Relaxed surfaces of FeAlCo2 (Fm-3m)

Miller indices refer to the conventional cell with roughly a = 5.7 Å. A slab's termination, or an adsorbate's site, needn't be the most stable one. Unless it was free, the lattice is the bulk crystal's, which may come from another functional.

A (110) slab (6 Al, 12 Co and 6 Fe atoms, net moment 32.5 μB), relaxed in r2SCAN:
24
Lattice="4.0013 0 0 0 5.6587 0 0 0 24.1432" pbc="T T F"
Al 0 2.829 7.02
Co 2.001 1.409 7.066
Co 2.001 4.25 7.066
Fe 0 0 7.158
Fe 2.001 2.829 9.049
Al 2.001 0 9.079
Co 0 1.42 9.064
Co 0 4.238 9.064
Fe 0 0 11.074
Co 2.001 1.417 11.066
Al 0 2.829 11.081
Co 2.001 4.242 11.066
Al 2.001 0 13.062
Co 0 1.412 13.077
Fe 2.001 2.829 13.069
Co 0 4.246 13.077
Fe 0 0 15.094
Co 2.001 1.409 15.079
Al 0 2.829 15.065
Co 2.001 4.25 15.079
Fe 2.001 2.829 16.985
Al 2.001 0 17.123
Co 0 1.42 17.077
Co 0 4.238 17.077

A (331) slab (16 Al, 32 Co and 16 Fe atoms, net moment 86.4 μB), relaxed in r2SCAN:
64
Lattice="4.0013 0 0 0 17.4413 0 0 0 24.5255" pbc="T T F"
Al 0 2.804 7.172
Co 2.001 1.352 7.408
Co 0 10.084 7.476
Fe 0 0.028 7.821
Fe 2.001 8.664 7.841
Co 2.001 16.073 8.032
Co 0 7.305 8.095
Al 2.001 5.886 8.284
Al 0 14.659 8.321
Co 0 4.615 8.745
Co 2.001 13.281 8.669
Fe 2.001 3.254 8.944
Fe 0 11.928 9.082
Co 2.001 10.578 9.226
Co 0 1.837 9.372
Al 2.001 0.463 9.689
Al 0 9.177 9.694
Co 2.001 7.786 9.997
Co 0 16.518 9.98
Fe 0 6.423 10.327
Fe 2.001 15.127 10.272
Co 2.001 5.057 10.631
Co 0 13.774 10.637
Al 2.001 12.391 10.944
Al 0 3.681 10.983
Co 2.001 2.303 11.275
Co 0 11.018 11.296
Fe 0 0.919 11.628
Fe 2.001 9.635 11.607
Co 2.001 16.972 11.929
Co 0 8.268 11.954
Al 0 15.613 12.248
Al 2.001 6.877 12.277
Co 0 5.518 12.596
Co 2.001 14.222 12.572
Fe 2.001 4.13 12.897
Fe 0 12.855 12.919
Co 2.001 11.472 13.229
Co 0 2.745 13.251
Al 2.001 1.368 13.543
Al 0 10.099 13.582
Co 2.001 8.716 13.888
Co 0 17.433 13.894
Fe 2.001 16.067 14.198
Fe 0 7.363 14.254
Co 2.001 5.972 14.546
Co 0 14.704 14.528
Al 0 4.585 14.836
Al 2.001 13.313 14.832
Co 2.001 3.212 15.153
Co 0 11.912 15.3
Fe 2.001 10.562 15.443
Fe 0 1.795 15.581
Co 2.001 0.434 15.781
Co 0 9.209 15.857
Al 2.001 7.831 16.205
Al 0 16.605 16.242
Co 2.001 15.185 16.431
Co 0 6.417 16.493
Fe 2.001 5.021 16.705
Fe 0 13.826 16.684
Co 0 3.697 17.117
Co 2.001 12.406 17.05
Al 2.001 2.245 17.354

A (111) slab (4 Al, 8 Co and 4 Fe atoms, net moment 20.8 μB), relaxed in r2SCAN with the first 6 atoms held:
16
Lattice="4.0013 0 0 -2.0006 3.4652 0 0 0 26.3914" pbc="T T F"
Fe 0 2.31 11.154
Co 2.001 1.155 11.971
Al 0 0 12.787
Co 0 2.31 13.604
Fe 2.001 1.155 14.421
Co 0 0 15.238
Co 2.001 1.155 7.141
Fe 0 0 7.974
Co 0 2.31 8.6
Al 2.001 1.155 9.532
Co 0 0 10.337
Al 0 2.31 16.038
Co 2.001 1.155 16.827
Fe 0 0 17.78
Co 0 2.31 18.421
Al 2.001 1.155 19.217

A (210) slab (18 Al, 36 Co and 18 Fe atoms, net moment 102.4 μB), relaxed in r2SCAN:
72
Lattice="5.6587 0 0 0 12.6532 0 0 0 25.5279" pbc="T T F"
Al 2.829 0.001 7.089
Fe 0 12.616 7.153
Co 1.41 10.786 7.691
Co 4.248 10.786 7.691
Co 1.443 4.739 7.769
Co 4.215 4.739 7.769
Al 0 2.64 8.24
Al 2.829 8.811 8.249
Fe 2.829 2.626 8.367
Fe 0 8.879 8.36
Co 1.406 0.707 8.907
Co 4.253 0.707 8.907
Co 1.378 6.879 8.893
Co 4.28 6.879 8.893
Al 0 11.415 9.595
Fe 2.829 11.396 9.566
Fe 0 5.061 9.683
Al 2.829 5.079 9.719
Co 1.415 3.168 10.221
Co 4.244 3.168 10.221
Co 1.419 9.483 10.174
Co 4.239 9.483 10.174
Fe 2.829 7.589 10.833
Fe 0 1.279 10.858
Al 2.829 1.258 10.863
Al 0 7.589 10.852
Co 1.408 5.707 11.547
Co 4.251 5.707 11.547
Co 1.416 12.021 11.47
Co 4.243 12.021 11.47
Fe 0 10.109 12.092
Al 2.829 10.112 12.094
Al 0 3.795 12.162
Fe 2.829 3.799 12.161
Co 1.417 1.898 12.764
Co 4.241 1.898 12.764
Co 1.415 8.225 12.764
Co 4.243 8.225 12.764
Al 0 0.001 13.366
Fe 0 6.34 13.436
Al 2.829 6.338 13.434
Fe 2.829 12.65 13.366
Co 1.408 10.742 13.981
Co 4.251 10.742 13.981
Co 1.416 4.428 14.058
Co 4.243 4.428 14.058
Fe 0 2.516 14.67
Al 2.829 2.538 14.665
Al 0 8.861 14.676
Fe 2.829 8.86 14.695
Co 1.415 0.628 15.307
Co 4.244 0.628 15.307
Co 1.419 6.967 15.354
Co 4.239 6.967 15.354
Fe 0 11.388 15.845
Al 2.829 11.37 15.809
Al 0 5.034 15.933
Fe 2.829 5.053 15.962
Co 1.406 3.089 16.621
Co 4.253 3.089 16.621
Co 1.378 9.571 16.635
Co 4.28 9.571 16.635
Fe 2.829 1.17 17.161
Fe 0 7.57 17.168
Al 0 1.156 17.288
Al 2.829 7.639 17.279
Co 1.41 5.663 17.837
Co 4.248 5.663 17.837
Co 1.443 11.71 17.758
Co 4.215 11.71 17.758
Fe 0 3.833 18.374
Al 2.829 3.795 18.439
